Relaxed point defects in PN5S3F2 (R3m)

Each is one defect in a periodic cell, named by the atoms that it adds and removes. Nearby atoms may have rearranged, and its site needn't be the most stable one. Unless it was free, the lattice is the bulk crystal's, which may come from another functional.

O in place of one N atom (F12N29OP6S18, atomic moments summing to 0.7 μB), loosely relaxed in r2SCAN+rVV10:
66
Lattice="0 0 -10.0539 9.386 5.419 -3.3513 0 -10.838 -3.3513" pbc="T T T"
F 9.285 -3.342 -15.673
F 7.253 -6.598 -15.336
S 5.947 -3.288 -14.084
N 4.689 -8.048 -13.51
N 9.147 -0.309 -13.425
S 4.208 -6.727 -12.7
S 7.8 -0.02 -12.643
F 7.971 -6.084 -12.395
N 5.477 -6.014 -12.015
N 4.628 -2.677 -11.768
P 6.795 -6.813 -11.712
N 3.3 -7.324 -11.375
O 8.276 -2.537 -11.44
N 7.992 1.002 -11.423
S 5.066 -1.319 -11
S 3.74 -3.743 -10.922
S 3.505 -8.755 -10.823
F 1.253 -0.808 -10.474
N 3.764 -0.575 -10.405
F 7.245 -6.575 -10.249
N 2.513 -2.984 -10.195
P 2.543 -1.437 -9.913
F 0.275 -9.395 -9.599
N 4.765 -4.219 -9.631
N 5.921 -1.822 -9.607
S 5.622 1.73 -9.361
S 1.255 -5.84 -9.344
S 5.867 -3.277 -9.086
N 1.392 -7.308 -8.829
N 6.887 2.494 -8.717
N 4.645 -8.008 -8.517
P 0.253 -8.357 -8.439
F 2.244 -1.17 -8.414
N 9.364 0.065 -8.417
N 1.234 -4.836 -7.969
N 4.687 1.239 -8.008
F 9.294 -3.734 -7.91
S 4.173 -6.695 -7.687
S 7.956 -0.231 -7.666
S 0.004 -4.032 -7.45
F 7.938 -5.966 -7.402
F 0.918 -9.244 -7.344
N 7.962 -1.736 -7.086
N 5.449 -5.998 -6.994
P 9.311 -2.53 -6.938
P 6.794 -6.767 -6.753
N 4.68 -2.669 -6.703
N 3.276 -7.313 -6.36
N 8.003 0.757 -6.261
S 3.828 -3.763 -5.862
S 5.103 -1.306 -5.929
S 3.563 -8.721 -5.786
S 9.344 1.245 -5.659
F 1.283 -0.934 -5.416
N 3.791 -0.596 -5.317
N 2.62 -3.038 -5.083
P 2.591 -1.489 -4.824
N 4.881 -4.256 -4.595
N 5.983 -1.827 -4.543
S 5.62 1.789 -4.399
S 1.357 -5.702 -4.285
N 6.923 2.57 -3.857
N 1.309 -7.219 -3.749
F 2.266 -1.206 -3.336
N 4.778 1.322 -2.977
N 1.289 -4.757 -2.84

O in place of one N atom (F12N29OP6S18, charge -2, atomic moments summing to 0.6 μB), loosely relaxed in r2SCAN+rVV10:
66
Lattice="0 0 -10.0539 9.386 5.419 -3.3513 0 -10.838 -3.3513" pbc="T T T"
F 9.331 -3.47 -15.811
F 7.221 -6.45 -15.416
S 6.119 -3.347 -14.21
N 4.722 -8.009 -13.499
N 9.098 -0.355 -13.481
S 4.229 -6.693 -12.679
S 7.683 -0.05 -12.674
F 7.996 -6.108 -12.407
N 5.51 -5.967 -12.014
P 6.804 -6.788 -11.695
N 4.543 -2.687 -11.709
N 7.936 1.167 -11.606
O 8.347 -2.857 -11.452
N 3.356 -7.273 -11.357
S 4.982 -1.315 -10.982
S 3.445 -8.763 -10.893
S 9.338 1.384 -10.949
S 3.696 -3.743 -10.823
F 1.17 -0.844 -10.436
N 3.676 -0.564 -10.382
F 7.279 -6.506 -10.242
N 2.474 -2.987 -10.062
P 2.478 -1.432 -9.852
F 0.36 -9.575 -9.714
N 4.746 -4.183 -9.552
N 5.866 -1.769 -9.586
S 1.14 -5.938 -9.387
S 5.622 1.742 -9.337
N 1.391 -7.444 -8.98
S 5.828 -3.21 -9.02
N 6.863 2.509 -8.631
P 0.328 -8.538 -8.542
N 4.66 -8.035 -8.532
F 2.162 -1.107 -8.367
N 9.384 0.151 -8.281
F 9.32 -3.659 -8.067
N 4.645 1.214 -8.065
N 1.059 -5.098 -7.929
S 4.157 -6.701 -7.766
F 1.111 -9.405 -7.492
F 7.904 -5.835 -7.482
S 7.989 -0.175 -7.518
N 5.417 -5.94 -7.113
N 7.992 -1.737 -7.06
P 9.343 -2.53 -6.994
P 6.773 -6.664 -6.832
N 4.674 -2.673 -6.684
N 3.287 -7.279 -6.402
N 8.03 0.727 -6.088
S 5.115 -1.315 -5.892
S 3.605 -8.668 -5.8
S 3.889 -3.806 -5.788
F 1.261 -1.036 -5.359
N 3.758 -0.569 -5.356
S 9.376 1.119 -5.398
N 2.714 -3.048 -4.949
P 2.625 -1.5 -4.788
N 4.971 -4.346 -4.665
N 5.903 -1.802 -4.504
S 5.682 1.813 -4.396
S 1.373 -5.643 -4.158
N 6.953 2.676 -3.906
N 1.339 -7.216 -3.738
F 2.3 -1.149 -3.301
N 4.839 1.386 -2.96
N 1.321 -4.813 -2.679

O in place of one N atom (F12N29OP6S18, charge +1), loosely relaxed in HSE06:
66
Lattice="0 0 -10.0539 9.386 5.419 -3.3513 0 -10.838 -3.3513" pbc="T T T"
F 9.357 -2.775 -15.351
S 5.832 -3.334 -14.12
N 4.667 -8.101 -13.493
N 9.333 0.099 -13.312
S 4.216 -6.783 -12.685
S 8.018 0.094 -12.53
F 7.98 -6.124 -12.413
N 5.491 -6.103 -12.015
O 8.021 -2.031 -11.977
F 7.31 4.114 -11.888
P 6.82 -6.885 -11.757
N 4.679 -2.728 -11.78
P 9.377 -2.559 -11.703
N 3.326 -7.385 -11.368
N 8.125 0.658 -11.071
S 3.759 -3.785 -10.996
S 5.133 -1.403 -10.99
F 1.373 -0.808 -10.742
N 2.48 -3.043 -10.377
N 3.855 -0.704 -10.34
P 2.546 -1.509 -10.043
N 6.014 -1.981 -9.667
N 4.672 -4.233 -9.643
S 5.618 1.693 -9.378
F 0.244 -9.234 -9.181
S 1.376 -5.614 -9.149
S 5.823 -3.387 -9.097
N 6.924 2.442 -8.829
F 2.087 -1.261 -8.592
N 1.229 -7.031 -8.538
N 4.762 1.25 -7.991
N 1.326 -4.515 -7.869
S 7.972 -0.257 -7.823
S 4.27 -6.806 -7.599
S 3.58 2.055 -7.45
F 9.345 -3.833 -7.358
N 8.019 -1.704 -7.188
S 0.065 -4.141 -7.109
F 0.08 -8.578 -6.944
N 5.56 -6.134 -6.948
F 7.27 4.137 -6.942
N 4.72 -2.696 -6.765
P 9.361 -2.416 -6.792
N 8.069 0.79 -6.496
N 3.372 -7.381 -6.287
S 3.8 -3.759 -5.992
S 5.145 -1.364 -5.97
S 9.38 1.325 -5.923
S 3.529 -8.794 -5.722
F 1.364 -0.813 -5.724
N 2.488 -3.036 -5.423
N 0 -5.423 -5.256
N 3.852 -0.697 -5.314
N 4.706 2.707 -5.053
P 2.546 -1.512 -5.041
N 4.683 -4.18 -4.618
N 6.038 -1.93 -4.642
S 1.4 -5.697 -4.455
S 5.58 1.622 -4.265
F 8.039 4.536 -3.985
N 1.334 -7.154 -3.841
F 2.081 -1.305 -3.585
N 6.869 2.331 -3.598
P 6.848 3.874 -3.284
N 1.299 -4.671 -3.115
N 4.656 1.173 -2.928

O in place of one N atom (F12N29OP6S18, atomic moments summing to 0.7 μB), loosely relaxed in HSE06:
66
Lattice="0 0 -10.0539 9.386 5.419 -3.3513 0 -10.838 -3.3513" pbc="T T T"
F 9.292 -3.361 -15.712
F 7.282 -6.58 -15.376
S 5.903 -3.27 -14.06
N 4.697 -8.049 -13.476
N 9.149 -0.317 -13.39
S 4.22 -6.736 -12.68
S 7.809 -0.014 -12.634
F 7.962 -6.091 -12.428
N 5.481 -6.024 -12.011
P 6.802 -6.811 -11.726
N 4.625 -2.664 -11.739
N 3.333 -7.325 -11.37
O 8.293 -2.548 -11.416
N 8.019 0.993 -11.42
S 5.055 -1.316 -10.982
S 3.743 -3.726 -10.909
S 3.542 -8.729 -10.802
F 1.256 -0.814 -10.528
N 3.757 -0.578 -10.408
F 7.271 -6.56 -10.279
N 2.513 -2.978 -10.208
P 2.531 -1.436 -9.939
F 0.258 -9.368 -9.621
N 4.744 -4.18 -9.625
N 5.886 -1.823 -9.605
S 1.241 -5.851 -9.328
S 5.624 1.74 -9.335
S 5.828 -3.254 -9.072
N 1.383 -7.31 -8.821
N 6.886 2.499 -8.713
N 4.65 -8.003 -8.487
F 2.202 -1.158 -8.455
P 0.254 -8.366 -8.444
N 9.369 0.06 -8.387
N 1.213 -4.871 -7.969
N 4.706 1.278 -7.992
F 9.299 -3.719 -7.939
S 4.184 -6.696 -7.67
S 7.974 -0.242 -7.649
F 0.932 -9.265 -7.383
F 7.935 -5.975 -7.449
S 0.009 -4.076 -7.435
N 7.975 -1.739 -7.092
N 5.458 -6.002 -7.002
P 9.316 -2.537 -6.956
P 6.803 -6.762 -6.777
N 4.675 -2.668 -6.665
N 3.323 -7.311 -6.35
N 8.022 0.72 -6.257
S 5.091 -1.316 -5.905
S 3.604 -8.698 -5.775
S 3.828 -3.756 -5.836
S 9.342 1.194 -5.652
F 1.289 -0.942 -5.47
N 3.786 -0.61 -5.31
N 2.612 -3.039 -5.09
P 2.576 -1.496 -4.845
N 4.854 -4.222 -4.575
N 5.95 -1.834 -4.536
S 5.62 1.799 -4.389
S 1.348 -5.709 -4.265
N 6.919 2.574 -3.864
N 1.304 -7.219 -3.752
F 2.217 -1.202 -3.374
N 4.795 1.356 -2.981
N 1.27 -4.792 -2.836

O in place of one N atom (F12N29OP6S18, charge -1), loosely relaxed in HSE06:
66
Lattice="0 0 -10.0539 9.386 5.419 -3.3513 0 -10.838 -3.3513" pbc="T T T"
F 9.287 -3.447 -15.768
F 7.228 -6.417 -15.425
S 5.923 -3.29 -14.064
N 4.739 -8.038 -13.466
N 9.141 -0.268 -13.482
S 4.252 -6.72 -12.683
S 7.736 -0.022 -12.656
F 7.99 -6.113 -12.496
N 5.516 -5.97 -12.056
P 6.826 -6.765 -11.736
O 8.276 -2.923 -11.66
N 4.572 -2.668 -11.739
N 8.001 1.195 -11.595
N 3.402 -7.289 -11.35
S 5.007 -1.306 -11.01
S 3.735 -3.74 -10.875
S 9.376 1.384 -10.933
S 3.559 -8.703 -10.792
F 1.218 -0.871 -10.49
N 3.717 -0.583 -10.393
F 7.318 -6.437 -10.312
N 2.529 -2.999 -10.129
P 2.512 -1.454 -9.897
F 0.477 -9.577 -9.769
N 5.892 -1.782 -9.651
N 4.785 -4.161 -9.621
S 1.15 -5.915 -9.38
S 5.654 1.756 -9.303
S 5.867 -3.21 -9.111
N 1.342 -7.412 -8.96
P 0.298 -8.547 -8.616
N 6.872 2.528 -8.619
N 4.652 -7.996 -8.503
F 2.186 -1.147 -8.42
N 9.369 0.142 -8.239
F 9.325 -3.669 -8.01
N 4.693 1.271 -7.998
N 1.084 -5.067 -7.946
S 4.145 -6.685 -7.728
F 1.007 -9.373 -7.497
F 7.869 -5.837 -7.502
S 7.99 -0.185 -7.488
N 5.391 -5.932 -7.062
N 7.976 -1.742 -7.061
P 9.321 -2.534 -6.96
P 6.756 -6.649 -6.822
N 4.639 -2.676 -6.657
N 3.302 -7.283 -6.388
N 8.039 0.678 -6.06
S 5.062 -1.329 -5.887
S 3.603 -8.658 -5.794
S 3.824 -3.775 -5.807
F 1.266 -1.038 -5.375
S 9.353 1.102 -5.37
N 3.757 -0.604 -5.307
N 2.683 -3.057 -4.956
P 2.592 -1.513 -4.772
N 4.91 -4.268 -4.606
N 5.903 -1.846 -4.514
S 5.663 1.851 -4.375
S 1.337 -5.65 -4.112
N 6.921 2.695 -3.887
N 1.303 -7.205 -3.689
F 2.267 -1.174 -3.304
N 4.816 1.415 -2.976
N 1.278 -4.806 -2.668

O in place of one N atom (F12N29OP6S18, charge -2, atomic moments summing to 0.6 μB), relaxed in HSE06:
66
Lattice="0 0 -10.0539 9.386 5.419 -3.3513 0 -10.838 -3.3513" pbc="T T T"
F 9.377 -3.494 -15.85
F 7.235 -6.454 -15.464
S 6.137 -3.333 -14.251
N 4.733 -7.996 -13.468
N 9.118 -0.325 -13.474
S 4.246 -6.691 -12.659
S 7.706 -0.049 -12.667
F 7.977 -6.12 -12.442
N 5.503 -5.99 -11.97
P 6.815 -6.787 -11.695
N 4.529 -2.678 -11.643
N 7.988 1.163 -11.607
N 3.369 -7.295 -11.352
O 8.381 -2.866 -11.39
S 4.963 -1.32 -10.93
S 9.363 1.354 -10.942
S 3.534 -8.717 -10.816
S 3.682 -3.723 -10.776
F 1.165 -0.842 -10.499
N 3.661 -0.559 -10.361
F 7.317 -6.503 -10.265
N 2.454 -2.967 -10.055
P 2.449 -1.418 -9.868
F 0.325 -9.542 -9.72
N 4.696 -4.139 -9.502
N 5.806 -1.768 -9.538
S 1.134 -5.936 -9.38
S 5.631 1.772 -9.322
N 1.375 -7.432 -8.977
S 5.754 -3.179 -8.947
N 6.864 2.513 -8.626
P 0.338 -8.54 -8.531
N 4.657 -8.041 -8.533
F 2.089 -1.064 -8.407
N 9.381 0.152 -8.253
F 9.342 -3.651 -8.098
N 4.674 1.272 -8.03
N 1.058 -5.118 -7.935
S 4.163 -6.709 -7.776
F 1.147 -9.416 -7.526
F 7.895 -5.862 -7.536
S 8.006 -0.201 -7.501
N 5.418 -5.964 -7.14
N 8.025 -1.751 -7.064
P 9.366 -2.547 -7.015
P 6.776 -6.674 -6.865
N 4.659 -2.677 -6.673
N 3.325 -7.291 -6.424
N 8.05 0.67 -6.076
S 5.1 -1.332 -5.889
S 3.633 -8.655 -5.812
S 3.902 -3.813 -5.773
F 1.255 -1.055 -5.415
N 3.74 -0.577 -5.395
S 9.367 1.061 -5.378
N 2.717 -3.048 -4.966
P 2.614 -1.508 -4.827
N 4.957 -4.32 -4.66
N 5.849 -1.793 -4.506
S 5.673 1.817 -4.402
S 1.357 -5.642 -4.144
N 6.939 2.667 -3.928
N 1.345 -7.213 -3.763
F 2.271 -1.14 -3.353
N 4.848 1.414 -2.98
N 1.289 -4.86 -2.664

One interstitial H atom (F12HN30P6S18, charge +1), loosely relaxed in r2SCAN+rVV10:
67
Lattice="0 0 -10.0539 9.386 5.419 -3.3513 0 -10.838 -3.3513" pbc="T T T"
S 5.884 -3.304 -14.057
N 9.376 0.037 -13.417
S 4.344 -6.751 -12.832
S 7.952 -0.273 -12.706
N 5.69 -6.073 -12.264
N 7.948 -1.787 -12.142
N 4.67 -2.673 -11.959
F 0.137 -8.405 -11.881
F 7.166 4.107 -11.871
P 9.292 -2.422 -11.617
N 3.416 -7.033 -11.396
N 7.928 0.706 -11.289
S 3.777 -3.811 -11.209
S 5.107 -1.361 -11.09
F 1.331 -0.945 -11.027
S 3.268 -8.424 -10.766
S 9.208 1.373 -10.728
N 2.516 -3.113 -10.506
N 3.787 -0.697 -10.458
P 2.493 -1.566 -10.227
F 7.075 -6.587 -10.146
F 9.155 -2.876 -10.143
N 4.661 2.618 -10.082
N 4.74 -4.352 -9.891
N 5.969 -1.988 -9.744
S 5.859 -3.465 -9.299
S 1.335 -5.622 -9.189
S 5.417 1.565 -9.11
F 0.052 -9.249 -8.885
F 1.935 -1.297 -8.808
F 8.158 4.228 -8.843
N 4.618 -8.077 -8.477
N 1.256 -7.061 -8.463
N 9.351 -0.063 -8.45
N 6.625 2.279 -8.341
P 6.786 3.842 -8.257
N 1.212 -4.488 -7.899
N 4.228 1.273 -7.863
S 4.185 -6.774 -7.612
S 8.005 -0.401 -7.616
F 7.994 -6.182 -7.264
N 5.49 -6.06 -6.999
N 8.089 -1.9 -7.009
N 4.804 -2.938 -6.824
P 6.778 -6.9 -6.658
H 3.885 0.099 -6.582
N 3.371 -7.389 -6.235
S 5.337 -1.59 -6.172
N 8.05 0.607 -6.231
F 1.435 -0.967 -6.115
S 3.861 -3.885 -5.877
N 3.921 -0.645 -5.84
S 9.36 1.262 -5.73
P 2.628 -1.414 -5.258
N 2.794 -2.942 -5.116
N 4.903 -4.331 -4.615
N 5.904 -1.872 -4.648
S 5.581 1.677 -4.387
S 1.375 -5.702 -4.322
F 0.184 -9.351 -3.945
F 2.196 -0.804 -3.917
N 1.42 -7.169 -3.667
N 6.835 2.418 -3.712
P 0.103 -7.951 -3.313
N 4.637 1.106 -3.064
N 1.318 -4.631 -2.984
S 3.523 1.978 -2.427

One interstitial H atom (F12HN30P6S18, charge -1), loosely relaxed in r2SCAN+rVV10:
67
Lattice="0 0 -10.0539 9.386 5.419 -3.3513 0 -10.838 -3.3513" pbc="T T T"
F 7.11 -6.699 -15.192
S 5.871 -3.352 -14.172
S 4.222 -6.811 -12.772
S 8.089 -0.27 -12.702
N 5.489 -6.032 -12.146
N 8.134 -1.776 -12.082
F 0.035 -8.574 -12.031
N 4.698 -2.724 -11.855
P 6.73 -6.859 -11.645
N 3.336 -7.329 -11.406
N 8.173 0.714 -11.196
S 3.742 -3.77 -11.053
S 5.176 -1.389 -11.074
S 3.424 -8.768 -10.84
F 1.406 -0.702 -10.682
N 2.5 -2.966 -10.426
N 3.907 -0.643 -10.424
H 8.268 0.05 -10.418
F 7.074 -6.505 -10.174
N 4.727 2.67 -10.159
N 0.065 -5.347 -10.127
P 2.604 -1.443 -10.057
N 4.686 -4.244 -9.698
N 6.061 -1.951 -9.708
S 1.505 -5.586 -9.305
S 5.602 1.633 -9.266
S 5.851 -3.382 -9.154
F 0.121 -9.291 -9.092
N 1.481 -7.176 -8.85
F 7.991 4.595 -8.929
F 2.237 -1.194 -8.573
P 0.143 -7.874 -8.452
N 6.757 2.424 -8.475
N 9.159 0.003 -8.394
N 4.546 1.136 -8.006
N 1.411 -4.731 -7.909
S 0.131 -3.666 -7.879
S 4.25 -6.793 -7.698
F 9.246 -3.881 -7.52
S 7.854 -0.299 -7.485
N 5.573 -6.088 -7.104
F 0.17 -8.385 -6.97
N 7.922 -1.819 -6.915
N 4.639 -2.722 -6.806
P 9.307 -2.536 -6.753
N 3.391 -7.317 -6.303
N 7.988 0.69 -6.115
S 3.773 -3.826 -5.979
S 5.054 -1.368 -6.012
S 3.449 -8.775 -5.791
F 1.245 -0.996 -5.66
S 9.358 1.227 -5.603
N 3.728 -0.644 -5.448
N 2.588 -3.095 -5.181
N 4.668 2.684 -5.13
P 2.519 -1.544 -4.991
N 4.834 -4.332 -4.711
N 5.878 -1.884 -4.606
S 1.214 -5.699 -4.356
S 5.543 1.595 -4.305
F 8.072 4.464 -3.871
N 1.254 -7.218 -3.778
N 6.769 2.321 -3.554
F 2.112 -1.229 -3.526
P 6.784 3.864 -3.275
N 1.255 -4.715 -2.955
N 4.523 1.105 -3.01

One interstitial H atom (F12HN30P6S18, atomic moments summing to 0.7 μB), loosely relaxed in r2SCAN+rVV10:
67
Lattice="0 0 -10.0539 9.386 5.419 -3.3513 0 -10.838 -3.3513" pbc="T T T"
F 7.183 -6.68 -15.188
S 5.861 -3.385 -14.158
N 4.675 -8.131 -13.484
S 4.192 -6.788 -12.71
S 8.036 -0.341 -12.716
F 7.977 -6.178 -12.271
N 8.079 -1.865 -12.188
N 5.471 -6.048 -12.066
F 0.04 -8.442 -11.943
N 4.692 -2.711 -11.867
P 6.747 -6.867 -11.651
N 3.31 -7.355 -11.347
N 8.179 0.567 -11.196
S 3.728 -3.748 -11.071
S 5.176 -1.386 -11.072
S 3.469 -8.794 -10.795
F 1.425 -0.658 -10.731
N 2.446 -2.956 -10.506
N 3.92 -0.675 -10.364
H 8.206 -0.085 -10.402
F 7.111 -6.601 -10.167
N 0.018 -5.374 -10.129
P 2.58 -1.445 -10.085
N 4.62 -4.198 -9.673
N 6.107 -1.979 -9.746
S 1.428 -5.633 -9.355
S 5.592 1.655 -9.305
S 5.834 -3.388 -9.159
F 0.216 -9.289 -9.067
N 1.403 -7.089 -8.653
F 2.156 -1.241 -8.608
N 6.817 2.431 -8.606
N 9.162 -0.035 -8.47
P 0.085 -7.898 -8.415
N 1.448 -4.523 -8.054
N 4.615 1.156 -7.984
S 4.29 -6.805 -7.677
S 0.093 -3.788 -7.678
S 7.845 -0.299 -7.556
F 9.226 -3.867 -7.39
N 5.605 -6.095 -7.077
F 0.028 -8.388 -6.941
N 7.93 -1.764 -6.89
N 4.695 -2.701 -6.805
P 9.307 -2.493 -6.694
N 3.409 -7.316 -6.291
N 7.987 0.777 -6.236
S 3.798 -3.803 -6.02
S 5.103 -1.363 -5.98
S 3.472 -8.767 -5.759
S 9.359 1.326 -5.772
F 1.286 -0.935 -5.691
N 3.778 -0.665 -5.383
N 2.541 -3.089 -5.317
N 4.712 2.666 -5.096
P 2.529 -1.549 -5.017
N 4.775 -4.314 -4.699
N 5.946 -1.922 -4.598
S 1.22 -5.725 -4.42
S 5.577 1.582 -4.254
F 8.106 4.449 -3.889
N 1.257 -7.205 -3.776
F 2.093 -1.298 -3.55
N 6.812 2.313 -3.512
P 6.826 3.864 -3.263
N 1.255 -4.681 -3.052
N 4.559 1.113 -2.954

One N vacancy (F12N29P6S18, charge +1), loosely relaxed in r2SCAN+rVV10:
65
Lattice="0 0 -10.0539 9.386 5.419 -3.3513 0 -10.838 -3.3513" pbc="T T T"
F 7.206 -6.595 -15.234
F 9.309 -2.939 -15.236
S 5.833 -3.376 -13.862
S 4.239 -6.827 -12.722
S 8.028 -0.252 -12.723
F 8.026 -6.194 -12.364
F 9.377 -3.847 -12.362
N 5.523 -6.063 -12.099
N 8.006 -1.747 -12.107
N 4.694 -2.712 -11.949
P 6.811 -6.888 -11.718
P 9.364 -2.447 -11.717
N 3.378 -7.384 -11.349
N 8.083 0.767 -11.348
S 3.75 -3.799 -11.147
S 5.162 -1.35 -11.149
F 1.352 -0.783 -10.672
N 2.498 -3.019 -10.538
N 3.862 -0.663 -10.527
F 7.206 -6.619 -10.243
N 0.034 -5.411 -10.159
F 9.324 -2.923 -10.242
N 4.709 2.677 -10.158
P 2.589 -1.501 -10.129
N 4.674 -4.241 -9.762
N 6.014 -1.931 -9.768
S 1.41 -5.704 -9.348
S 5.651 1.633 -9.347
S 5.812 -3.355 -9.196
N 1.349 -7.162 -8.674
N 6.89 2.413 -8.682
F 2.293 -1.332 -8.62
N 4.707 -8.081 -8.473
N 9.353 -0.03 -8.475
N 1.37 -4.618 -8.009
N 4.699 1.128 -8.001
S 4.238 -6.756 -7.663
S 7.972 -0.285 -7.662
S 0.028 -4.076 -7.456
S 3.555 2.017 -7.452
F 8.024 -6.169 -7.307
F 9.354 -3.858 -7.31
N 5.523 -6.014 -7.027
N 7.968 -1.771 -7.03
P 6.806 -6.851 -6.656
P 9.335 -2.464 -6.657
N 3.372 -7.336 -6.299
N 8.039 0.753 -6.298
S 3.522 -8.787 -5.785
S 3.863 -3.746 -5.811
S 5.17 -1.495 -5.822
S 9.371 1.349 -5.785
F 1.358 -0.782 -5.556
N 2.553 -3.003 -5.337
N 3.881 -0.719 -5.347
P 2.559 -1.477 -4.92
N 4.752 -4.244 -4.522
N 6.048 -2.012 -4.533
S 1.35 -5.724 -4.321
S 5.637 1.693 -4.323
N 1.312 -7.169 -3.624
N 6.87 2.45 -3.627
F 2.192 -1.26 -3.442
N 1.321 -4.608 -3.007
N 4.656 1.163 -3.007

One N vacancy (F12N29P6S18, charge -1), loosely relaxed in r2SCAN+rVV10:
65
Lattice="0 0 -10.0539 9.386 5.419 -3.3513 0 -10.838 -3.3513" pbc="T T T"
F 9.13 -2.804 -15.33
F 7.193 -6.48 -15.209
S 5.948 -3.33 -14.176
S 4.268 -6.797 -12.726
S 8.088 -0.166 -12.513
N 5.559 -6.053 -12.113
N 4.63 -2.712 -11.87
N 8.08 -1.69 -11.938
P 6.812 -6.89 -11.661
N 3.395 -7.327 -11.343
S 5.109 -1.372 -11.077
N 8.108 0.82 -11.136
S 3.739 -3.779 -11.027
S 3.519 -8.767 -10.791
F 1.331 -0.883 -10.697
N 3.819 -0.586 -10.506
F 7.17 -6.585 -10.186
N 2.613 -3.005 -10.19
N 4.735 2.684 -10.133
N 0.081 -5.288 -9.952
P 2.593 -1.45 -10.025
N 4.789 -4.342 -9.784
N 5.906 -1.935 -9.688
S 5.642 1.632 -9.293
F 0.044 -9.17 -9.186
S 5.863 -3.4 -9.188
S 1.441 -5.596 -9.142
F 8.057 4.606 -8.94
N 1.424 -7.131 -8.595
F 2.212 -1.085 -8.566
N 6.86 2.401 -8.57
N 4.747 -8.084 -8.449
P 0.054 -7.857 -8.352
S 8.007 -0.504 -8.025
N 4.641 1.152 -7.981
N 1.401 -4.622 -7.754
S 4.289 -6.737 -7.661
N 7.97 -2.067 -7.508
N 5.593 -5.968 -7.104
S 0.059 -4.155 -7.115
F 0.053 -8.555 -6.961
N 4.723 -2.718 -6.815
P 9.326 -2.477 -6.794
P 6.811 -6.837 -6.615
N 3.479 -7.269 -6.252
S 5.191 -1.365 -6.057
S 3.816 -3.766 -5.966
S 8.667 0.434 -6.008
S 3.512 -8.737 -5.764
F 1.41 -0.785 -5.63
N 0.028 -5.645 -5.404
N 3.911 -0.615 -5.425
N 2.601 -2.989 -5.267
P 2.648 -1.448 -4.99
N 4.817 -4.242 -4.651
N 6.08 -1.894 -4.684
S 1.346 -5.599 -4.259
S 5.631 1.684 -4.253
F 0.185 -9.377 -3.852
F 8.078 4.568 -3.931
N 1.294 -7.132 -3.69
F 2.277 -1.147 -3.518
N 6.774 2.445 -3.424
N 0.744 -4.496 -3.25
N 4.567 1.141 -3.018

One N vacancy (F12N29P6S18, atomic moments summing to 0.7 μB), loosely relaxed in r2SCAN+rVV10:
65
Lattice="0 0 -10.0539 9.386 5.419 -3.3513 0 -10.838 -3.3513" pbc="T T T"
S 5.931 -3.666 -14.178
N 4.693 -8.125 -13.458
N 9.364 -0.046 -13.487
S 4.257 -6.787 -12.646
S 8.006 -0.229 -12.619
F 9.19 -3.822 -12.306
F 0.016 -8.328 -11.963
N 5.56 -6.079 -12.011
N 4.717 -2.681 -11.753
N 8.057 -1.612 -11.788
F 7.187 4.113 -11.82
P 9.381 -2.441 -11.644
N 8.12 0.956 -11.378
N 3.379 -7.361 -11.29
S 3.741 -3.747 -11.026
S 5.034 -1.309 -10.96
N 3.666 -0.573 -10.534
N 2.455 -3.009 -10.395
P 2.395 -1.45 -10.223
N 4.63 -4.231 -9.618
N 5.723 -1.809 -9.457
S 1.383 -5.766 -9.374
S 5.6 1.627 -9.316
S 5.648 -3.273 -8.953
F 8.067 4.544 -8.92
N 1.367 -7.272 -8.798
F 1.834 -1.112 -8.82
N 6.851 2.358 -8.613
P 6.82 3.894 -8.287
N 1.384 -4.764 -7.99
N 4.628 1.12 -7.988
S 4.235 -6.79 -7.652
S 8.044 -0.308 -7.73
S 0.115 -4.04 -7.472
S 3.51 2.026 -7.416
F 8 -6.089 -7.188
N 8.087 -1.823 -7.197
N 5.496 -6.086 -6.934
F 0.125 -8.37 -6.835
F 7.22 4.139 -6.809
P 6.81 -6.882 -6.614
N 3.307 -7.398 -6.34
N 8.08 0.668 -6.318
S 3.831 -3.723 -5.994
S 5.34 -1.492 -5.845
S 9.374 1.335 -5.791
N 2.484 -2.93 -5.655
F 1.567 -0.571 -5.733
N 0.041 -5.385 -5.16
N 4.046 -0.794 -5.184
P 2.632 -1.468 -5.066
N 4.722 2.727 -5.108
N 6.292 -2.274 -4.826
N 4.501 -4.206 -4.589
S 1.426 -5.633 -4.355
S 5.68 1.685 -4.311
F 0.195 -9.259 -4.017
N 6.96 2.456 -3.713
N 1.41 -7.077 -3.641
F 2.084 -1.354 -3.623
P 0.074 -7.858 -3.384
N 1.347 -4.532 -3.03
N 4.773 1.213 -2.93
S 3.557 2.025 -2.415
F 1.219 -0.897 -0.992
